Relaxed crystal structures

CdZnSe2 (I-42d), relaxed in r2SCAN:
{"group": "I-42d", "cell": {"a": 5.923, "c": 11.668}, "sites": [["Cd", "4a", 0, 0, 0], ["Zn", "4b", 0, 0, 0.5], ["Se", "8d", 0.2779, 0.25, 0.125]]}

CdGa2SnP4 (I-4), relaxed in r2SCAN:
{"group": "I-4", "cell": {"a": 5.673, "c": 11.273}, "sites": [["Ga", "2a", 0, 0, 0], ["Ga", "2c", 0, 0.5, 0.25], ["Cd", "2d", 0, 0.5, 0.75], ["Sn", "2b", 0, 0, 0.5], ["P", "8g", 0.2251, 0.2521, 0.1255]]}

CdGaAlSnP4 (I-4), relaxed in r2SCAN:
{"group": "I-4", "cell": {"a": 5.675, "c": 11.283}, "sites": [["Al", "2a", 0, 0, 0], ["Ga", "2c", 0, 0.5, 0.25], ["Cd", "2d", 0, 0.5, 0.75], ["Sn", "2b", 0, 0, 0.5], ["P", "8g", 0.2248, 0.2528, 0.1252]]}

MgCd2ZnTe4 (I-4), relaxed in HSEsol:
{"group": "I-4", "cell": {"a": 6.36, "c": 12.725}, "sites": [["Cd", "2a", 0, 0, 0], ["Cd", "2c", 0, 0.5, 0.25], ["Mg", "2d", 0, 0.5, 0.75], ["Zn", "2b", 0, 0, 0.5], ["Te", "8g", 0.263, 0.2598, 0.1209]]}

CdZnSe2 (P-4m2), relaxed in r2SCAN:
{"group": "P-4m2", "cell": {"a": 4.145, "c": 5.968}, "sites": [["Cd", "1a", 0, 0, 0], ["Zn", "1c", 0.5, 0.5, 0.5], ["Se", "2g", 0, 0.5, 0.2739]]}

CuCd2AlSe4 (I-42m), relaxed in r2SCAN:
{"group": "I-42m", "cell": {"a": 5.83, "c": 11.776}, "sites": [["Cu", "2a", 0, 0, 0], ["Al", "2b", 0, 0, 0.5], ["Cd", "4d", 0, 0.5, 0.25], ["Se", "8i", 0.253, 0.253, 0.1097]]}

CdZn4Te5 (I-4m2), relaxed in r2SCAN:
{"group": "I-4m2", "cell": {"a": 4.375, "c": 31.161}, "sites": [["Cd", "2a", 0, 0, 0], ["Zn", "4e", 0, 0, 0.3952], ["Zn", "4e", 0, 0, 0.2016], ["Te", "4f", 0, 0.5, 0.0567], ["Te", "4f", 0, 0.5, 0.6532], ["Te", "2c", 0, 0.5, 0.25]]}

Cd2Zn3Se5 (I-4m2), relaxed in r2SCAN:
{"group": "I-4m2", "cell": {"a": 4.115, "c": 29.574}, "sites": [["Zn", "2a", 0, 0, 0], ["Zn", "4e", 0, 0, 0.4073], ["Cd", "4e", 0, 0, 0.1945], ["Se", "4f", 0, 0.5, 0.0463], ["Se", "4f", 0, 0.5, 0.6388], ["Se", "2c", 0, 0.5, 0.25]]}

CdZn4Te5 (P21), relaxed in r2SCAN:
{"group": "P2_1", "cell": {"a": 7.573, "b": 7.197, "c": 11.576, "beta": 109.14}, "sites": [["Zn", "2a", 0.3351, 0.0008, -0.0011], ["Zn", "2a", 0.5336, 0, 0.3979], ["Cd", "2a", 0.7336, 0.0018, 0.7998], ["Zn", "2a", 0.9299, 0.0008, 0.2057], ["Zn", "2a", 0.132, 0, 0.5965], ["Te", "2a", 0.3335, 0.3688, -0.0114], ["Te", "2a", 0.5459, 0.3684, 0.4114], ["Te", "2a", 0.7381, 0.3947, 0.8019], ["Te", "2a", 0.9157, 0.3693, 0.2019], ["Te", "2a", 0.1358, 0.3703, 0.5979]]}
